Relaxed structures from a DFT study of vtms adsorbed on Al-terminated θ-CuAl2(001)

They can include metastable forms and reference structures, such as a clean host or a free molecule. Learned potentials proposed many of the starting structures, and made any amorphous part.

A slab (Al64C5Cu24H12Si), relaxed in rev-vdW-DF2 with the first 48 atoms held:
106
Lattice="12.0884 0 0 0 12.0884 0 0 0 27.5" pbc="T T F"
Al 3.979 0.957 6
Al 10.023 0.957 6
Al 0.957 2.065 6
Al 7.001 2.065 6
Al 5.088 3.979 6
Al 11.132 3.979 6
Al 2.065 5.088 6
Al 8.11 5.088 6
Al 3.979 7.001 6
Al 10.023 7.001 6
Al 0.957 8.11 6
Al 7.001 8.11 6
Al 5.088 10.023 6
Al 11.132 10.023 6
Al 2.065 11.132 6
Al 8.11 11.132 6
Cu 0 0 7.218
Cu 6.044 0 7.218
Cu 3.022 3.022 7.218
Cu 9.066 3.022 7.218
Cu 0 6.044 7.218
Cu 6.044 6.044 7.218
Cu 3.022 9.066 7.218
Cu 9.066 9.066 7.218
Al 2.065 0.957 8.435
Al 8.11 0.957 8.435
Al 5.088 2.065 8.435
Al 11.132 2.065 8.435
Al 0.957 3.979 8.435
Al 7.001 3.979 8.435
Al 3.979 5.088 8.435
Al 10.023 5.088 8.435
Al 2.065 7.001 8.435
Al 8.11 7.001 8.435
Al 5.088 8.11 8.435
Al 11.132 8.11 8.435
Al 0.957 10.023 8.435
Al 7.001 10.023 8.435
Al 3.979 11.132 8.435
Al 10.023 11.132 8.435
Cu 0 0 9.653
Cu 6.044 0 9.653
Cu 3.022 3.022 9.653
Cu 9.066 3.022 9.653
Cu 0 6.044 9.653
Cu 6.044 6.044 9.653
Cu 3.022 9.066 9.653
Cu 9.066 9.066 9.653
Al 3.935 0.913 10.809
Al 10.009 0.955 10.818
Al 0.937 2.071 10.806
Al 6.987 2.08 10.81
Al 5.104 3.964 10.809
Al 11.151 3.974 10.809
Al 2.082 5.091 10.82
Al 8.151 5.129 10.814
Al 3.981 6.986 10.815
Al 10.054 7.033 10.823
Al 6.994 8.125 10.803
Al 5.099 10.002 10.796
Al 2.026 11.092 10.832
Al 8.11 11.15 10.814
Al 0.935 8.137 10.889
Al 11.155 9.993 10.887
Cu 6.027 0 12.116
Cu 3.023 3.005 12.117
Cu 9.07 3.05 12.118
Cu 6.071 6.048 12.119
Cu 0.029 6.065 12.139
Cu 3.017 9.051 12.118
Cu 9.068 9.091 12.114
Cu 12.068 12.06 12.144
Al 2.088 0.944 13.083
Al 8.064 1.01 13.141
Al 5.116 2.093 13.09
Al 11.149 2.102 13.103
Al 0.935 3.936 13.106
Al 6.97 3.947 13.089
Al 4.029 5.045 13.137
Al 10.013 5.115 13.097
Al 2.195 6.887 13.062
Al 8.135 6.994 13.095
Al 5.119 8.126 13.112
Al 6.963 10.002 13.108
Al 3.972 11.147 13.077
Al 9.896 11.255 13.055
Al 10.902 7.888 13.322
Al 1.261 10.323 13.408
C 11.449 8.715 15.069
C 0.746 9.411 15.123
H 1.537 8.631 15.187
H 10.64 9.438 15.291
H 0.202 0.589 15.789
H 11.376 7.934 15.85
H 3.086 11.658 16.116
H 10.904 11.75 16.407
C 11.961 12 16.595
Si 0.953 10.457 16.685
H 3.423 10.084 16.877
C 2.757 10.962 16.904
H 12.005 0.474 17.541
H 2.905 11.463 17.874
H 11.456 9.166 18.142
C 0.431 9.443 18.187
H 1.017 8.514 18.263
H 0.588 10.015 19.115

A slab (Al64C5Cu24H12Si), relaxed in rev-vdW-DF2 with the first 48 atoms held:
106
Lattice="12.0884 0 0 0 12.0884 0 0 0 27.5" pbc="T T F"
Al 3.979 0.957 6
Al 10.023 0.957 6
Al 0.957 2.065 6
Al 7.001 2.065 6
Al 5.088 3.979 6
Al 11.132 3.979 6
Al 2.065 5.088 6
Al 8.11 5.088 6
Al 3.979 7.001 6
Al 10.023 7.001 6
Al 0.957 8.11 6
Al 7.001 8.11 6
Al 5.088 10.023 6
Al 11.132 10.023 6
Al 2.065 11.132 6
Al 8.11 11.132 6
Cu 0 0 7.218
Cu 6.044 0 7.218
Cu 3.022 3.022 7.218
Cu 9.066 3.022 7.218
Cu 0 6.044 7.218
Cu 6.044 6.044 7.218
Cu 3.022 9.066 7.218
Cu 9.066 9.066 7.218
Al 2.065 0.957 8.435
Al 8.11 0.957 8.435
Al 5.088 2.065 8.435
Al 11.132 2.065 8.435
Al 0.957 3.979 8.435
Al 7.001 3.979 8.435
Al 3.979 5.088 8.435
Al 10.023 5.088 8.435
Al 2.065 7.001 8.435
Al 8.11 7.001 8.435
Al 5.088 8.11 8.435
Al 11.132 8.11 8.435
Al 0.957 10.023 8.435
Al 7.001 10.023 8.435
Al 3.979 11.132 8.435
Al 10.023 11.132 8.435
Cu 0 0 9.653
Cu 6.044 0 9.653
Cu 3.022 3.022 9.653
Cu 9.066 3.022 9.653
Cu 0 6.044 9.653
Cu 6.044 6.044 9.653
Cu 3.022 9.066 9.653
Cu 9.066 9.066 9.653
Al 3.963 0.95 10.803
Al 10.008 0.943 10.81
Al 0.938 2.066 10.814
Al 6.959 2.107 10.814
Al 5.055 4.01 10.824
Al 11.133 3.965 10.818
Al 8.114 5.107 10.809
Al 10.018 6.981 10.806
Al 0.997 8.07 10.832
Al 6.997 8.126 10.821
Al 5.103 10.025 10.815
Al 11.175 9.979 10.809
Al 2.086 11.143 10.796
Al 8.124 11.148 10.809
Al 2.095 5.111 10.887
Al 3.951 6.979 10.889
Cu 6.041 0.026 12.119
Cu 2.997 3.023 12.114
Cu 9.039 3.025 12.118
Cu 0.029 6.024 12.145
Cu 6.022 6.073 12.139
Cu 3.037 9.061 12.118
Cu 9.083 9.067 12.117
Cu 0 12.072 12.116
Al 2.086 0.918 13.108
Al 8.141 0.926 13.089
Al 11.078 2.02 13.141
Al 5.094 2.09 13.095
Al 0.833 3.851 13.056
Al 6.973 3.969 13.097
Al 9.986 5.105 13.104
Al 8.152 6.979 13.106
Al 11.145 8.132 13.084
Al 5.201 8.239 13.062
Al 0.941 10.016 13.077
Al 7.043 10.073 13.136
Al 3.962 11.163 13.112
Al 9.995 11.16 13.09
Al 4.202 4.854 13.324
Al 1.766 7.305 13.407
C 3.37 5.401 15.069
C 2.682 6.79 15.12
H 3.467 7.577 15.178
H 2.641 4.596 15.287
H 11.504 6.268 15.806
H 4.146 5.322 15.854
H 0.449 9.148 16.113
H 0.336 4.882 16.433
C 0.094 5.942 16.612
Si 1.644 7.013 16.686
C 1.152 8.822 16.895
H 2.034 9.482 16.851
H 11.625 5.998 17.56
H 0.664 8.981 17.87
H 2.931 5.429 18.15
C 2.663 6.496 18.187
H 3.598 7.075 18.252
H 2.098 6.666 19.116

A slab (Al64C5Cu24H12Si), relaxed in rev-vdW-DF2 with the first 48 atoms held:
106
Lattice="12.0884 0 0 0 12.0884 0 0 0 27.5" pbc="T T F"
Al 3.979 0.957 6
Al 10.023 0.957 6
Al 0.957 2.065 6
Al 7.001 2.065 6
Al 5.088 3.979 6
Al 11.132 3.979 6
Al 2.065 5.088 6
Al 8.11 5.088 6
Al 3.979 7.001 6
Al 10.023 7.001 6
Al 0.957 8.11 6
Al 7.001 8.11 6
Al 5.088 10.023 6
Al 11.132 10.023 6
Al 2.065 11.132 6
Al 8.11 11.132 6
Cu 0 0 7.218
Cu 6.044 0 7.218
Cu 3.022 3.022 7.218
Cu 9.066 3.022 7.218
Cu 0 6.044 7.218
Cu 6.044 6.044 7.218
Cu 3.022 9.066 7.218
Cu 9.066 9.066 7.218
Al 2.065 0.957 8.435
Al 8.11 0.957 8.435
Al 5.088 2.065 8.435
Al 11.132 2.065 8.435
Al 0.957 3.979 8.435
Al 7.001 3.979 8.435
Al 3.979 5.088 8.435
Al 10.023 5.088 8.435
Al 2.065 7.001 8.435
Al 8.11 7.001 8.435
Al 5.088 8.11 8.435
Al 11.132 8.11 8.435
Al 0.957 10.023 8.435
Al 7.001 10.023 8.435
Al 3.979 11.132 8.435
Al 10.023 11.132 8.435
Cu 0 0 9.653
Cu 6.044 0 9.653
Cu 3.022 3.022 9.653
Cu 9.066 3.022 9.653
Cu 0 6.044 9.653
Cu 6.044 6.044 9.653
Cu 3.022 9.066 9.653
Cu 9.066 9.066 9.653
Al 3.98 0.941 10.816
Al 10.015 0.944 10.824
Al 0.971 2.086 10.832
Al 6.976 2.085 10.796
Al 11.16 3.974 10.815
Al 2.111 5.108 10.752
Al 8.126 5.107 10.791
Al 10.006 7.004 10.806
Al 0.952 8.117 10.822
Al 6.967 8.114 10.78
Al 5.082 9.998 10.775
Al 11.138 10.017 10.811
Al 2.085 11.13 10.813
Al 5.069 4.004 10.868
Al 4.019 6.997 10.906
Al 8.102 11.13 10.852
Cu 0.013 0.021 12.133
Cu 3.062 3.021 12.147
Cu 9.103 3.022 12.118
Cu 6.032 6.039 12.116
Cu 12.058 6.065 12.109
Cu 9.023 9.081 12.132
Cu 6.045 12.054 12.133
Cu 3.035 9.009 12.15
Al 2.156 6.796 12.979
Al 6.751 9.794 13.015
Al 2.151 0.878 13.087
Al 8.135 0.943 13.105
Al 5.168 2.076 13.091
Al 11.264 2.191 13.072
Al 7.026 3.952 13.073
Al 9.966 5.148 13.086
Al 8.09 6.99 13.097
Al 11.132 8.169 13.098
Al 0.931 9.997 13.103
Al 3.985 11.069 13.131
Al 9.994 11.176 13.105
Al 1.049 4.069 13.151
Al 4.141 4.9 13.478
Al 4.939 7.873 13.567
C 4.562 5.525 15.366
C 4.474 7.068 15.385
H 3.415 7.371 15.529
H 5.586 5.179 15.595
H 7.667 8.228 15.787
H 5.388 10.237 15.996
H 3.889 5.059 16.107
H 7.543 6.585 16.471
C 7.27 7.64 16.633
Si 5.405 7.864 16.817
C 5.004 9.707 16.884
H 3.916 9.876 16.93
H 7.796 7.98 17.54
H 5.453 10.181 17.771
C 4.871 7.065 18.44
H 5.112 5.992 18.455
H 3.785 7.165 18.591
H 5.375 7.535 19.299

A slab (Al64C5Cu24H12Si), relaxed in rev-vdW-DF2 with the first 48 atoms held:
106
Lattice="12.0884 0 0 0 12.0884 0 0 0 27.5" pbc="T T F"
Al 3.979 0.957 6
Al 10.023 0.957 6
Al 0.957 2.065 6
Al 7.001 2.065 6
Al 5.088 3.979 6
Al 11.132 3.979 6
Al 2.065 5.088 6
Al 8.11 5.088 6
Al 3.979 7.001 6
Al 10.023 7.001 6
Al 0.957 8.11 6
Al 7.001 8.11 6
Al 5.088 10.023 6
Al 11.132 10.023 6
Al 2.065 11.132 6
Al 8.11 11.132 6
Cu 0 0 7.218
Cu 6.044 0 7.218
Cu 3.022 3.022 7.218
Cu 9.066 3.022 7.218
Cu 0 6.044 7.218
Cu 6.044 6.044 7.218
Cu 3.022 9.066 7.218
Cu 9.066 9.066 7.218
Al 2.065 0.957 8.435
Al 8.11 0.957 8.435
Al 5.088 2.065 8.435
Al 11.132 2.065 8.435
Al 0.957 3.979 8.435
Al 7.001 3.979 8.435
Al 3.979 5.088 8.435
Al 10.023 5.088 8.435
Al 2.065 7.001 8.435
Al 8.11 7.001 8.435
Al 5.088 8.11 8.435
Al 11.132 8.11 8.435
Al 0.957 10.023 8.435
Al 7.001 10.023 8.435
Al 3.979 11.132 8.435
Al 10.023 11.132 8.435
Cu 0 0 9.653
Cu 6.044 0 9.653
Cu 3.022 3.022 9.653
Cu 9.066 3.022 9.653
Cu 0 6.044 9.653
Cu 6.044 6.044 9.653
Cu 3.022 9.066 9.653
Cu 9.066 9.066 9.653
Al 10.025 0.941 10.815
Al 4.01 0.989 10.824
Al 0.95 2.08 10.803
Al 11.144 3.958 10.795
Al 8.071 5.048 10.831
Al 2.066 5.106 10.814
Al 3.965 6.999 10.818
Al 9.979 6.957 10.809
Al 0.943 8.124 10.81
Al 6.981 8.114 10.807
Al 5.107 10.018 10.809
Al 11.148 10.008 10.809
Al 8.126 11.135 10.821
Al 2.107 11.174 10.814
Al 6.979 2.093 10.889
Al 5.111 3.949 10.887
Cu 0.026 0.003 12.118
Cu 6.072 0.023 12.14
Cu 3.023 3.047 12.114
Cu 9.063 3.006 12.116
Cu 6.024 6.014 12.145
Cu 12.072 6.044 12.116
Cu 9.066 9.049 12.118
Cu 3.026 9.094 12.118
Al 8.24 0.843 13.061
Al 2.088 0.95 13.095
Al 11.163 2.081 13.112
Al 0.918 3.958 13.108
Al 10.016 5.102 13.076
Al 3.852 5.211 13.056
Al 8.132 6.987 13.084
Al 2.02 7.054 13.141
Al 5.105 8.145 13.105
Al 11.16 8.137 13.09
Al 0.926 9.991 13.089
Al 6.978 9.98 13.106
Al 10.073 11.089 13.137
Al 3.968 11.159 13.097
Al 4.85 1.839 13.327
Al 7.304 4.273 13.404
C 5.402 2.672 15.07
C 6.794 3.351 15.116
H 7.577 2.561 15.164
H 4.601 3.406 15.288
H 6.312 6.619 15.817
H 5.32 1.898 15.858
H 9.185 5.551 16.105
H 4.921 5.71 16.452
C 5.985 5.941 16.623
Si 7.039 4.379 16.685
H 9.504 3.956 16.826
C 8.855 4.846 16.884
H 6.054 6.496 17.573
H 9.03 5.322 17.861
H 7.089 2.418 18.241
H 5.45 3.103 18.153
C 6.52 3.359 18.184
H 6.702 3.918 19.115

A slab (Al64C5Cu24H12Si), relaxed in rev-vdW-DF2 with the first 48 atoms held:
106
Lattice="12.0884 0 0 0 12.0884 0 0 0 27.5" pbc="T T F"
Al 3.979 0.957 6
Al 10.023 0.957 6
Al 0.957 2.065 6
Al 7.001 2.065 6
Al 5.088 3.979 6
Al 11.132 3.979 6
Al 2.065 5.088 6
Al 8.11 5.088 6
Al 3.979 7.001 6
Al 10.023 7.001 6
Al 0.957 8.11 6
Al 7.001 8.11 6
Al 5.088 10.023 6
Al 11.132 10.023 6
Al 2.065 11.132 6
Al 8.11 11.132 6
Cu 0 0 7.218
Cu 6.044 0 7.218
Cu 3.022 3.022 7.218
Cu 9.066 3.022 7.218
Cu 0 6.044 7.218
Cu 6.044 6.044 7.218
Cu 3.022 9.066 7.218
Cu 9.066 9.066 7.218
Al 2.065 0.957 8.435
Al 8.11 0.957 8.435
Al 5.088 2.065 8.435
Al 11.132 2.065 8.435
Al 0.957 3.979 8.435
Al 7.001 3.979 8.435
Al 3.979 5.088 8.435
Al 10.023 5.088 8.435
Al 2.065 7.001 8.435
Al 8.11 7.001 8.435
Al 5.088 8.11 8.435
Al 11.132 8.11 8.435
Al 0.957 10.023 8.435
Al 7.001 10.023 8.435
Al 3.979 11.132 8.435
Al 10.023 11.132 8.435
Cu 0 0 9.653
Cu 6.044 0 9.653
Cu 3.022 3.022 9.653
Cu 9.066 3.022 9.653
Cu 0 6.044 9.653
Cu 6.044 6.044 9.653
Cu 3.022 9.066 9.653
Cu 9.066 9.066 9.653
Al 3.958 0.903 10.757
Al 10.023 0.94 10.813
Al 0.941 2.081 10.81
Al 6.985 2.061 10.829
Al 5.094 3.959 10.82
Al 11.134 3.979 10.81
Al 2.059 5.102 10.81
Al 8.129 5.106 10.813
Al 3.956 6.979 10.789
Al 0.953 8.144 10.793
Al 6.984 8.135 10.795
Al 5.07 10.04 10.836
Al 11.153 10.029 10.783
Al 8.13 11.138 10.807
Al 10.031 7.017 10.861
Al 2.07 11.088 10.88
Cu 3.006 3.04 12.123
Cu 9.053 3.011 12.123
Cu 6.042 6.027 12.117
Cu 12.069 6.089 12.134
Cu 3.032 9.07 12.11
Cu 9.104 9.065 12.134
Cu 6.031 12.062 12.145
Cu 0.051 12.074 12.155
Al 2.261 0.848 12.941
Al 11.367 8.374 13.04
Al 8.176 0.885 13.085
Al 5.08 2.052 13.1
Al 11.154 2.093 13.101
Al 6.938 3.914 13.089
Al 0.895 3.976 13.097
Al 3.93 5.136 13.095
Al 9.979 5.11 13.106
Al 2.075 7.002 13.098
Al 8.129 6.972 13.103
Al 5.114 8.094 13.057
Al 6.998 9.953 13.058
Al 10.068 11.132 13.134
Al 4.258 10.84 13.483
Al 1.219 10.197 13.554
C 2.109 10.356 15.376
C 3.526 10.972 15.373
H 3.443 12.071 15.506
H 2.143 9.298 15.704
H 6.862 11.055 15.82
H 5.613 8.266 15.927
H 1.436 10.88 16.078
H 4.009 7.978 16.648
H 6.129 0.331 16.691
C 6.28 11.328 16.717
C 4.944 8.551 16.755
Si 4.632 10.412 16.793
H 6.903 11.097 17.595
H 5.425 8.226 17.691
C 3.784 10.834 18.424
H 2.82 10.313 18.519
H 3.588 11.915 18.498
H 4.408 10.546 19.285
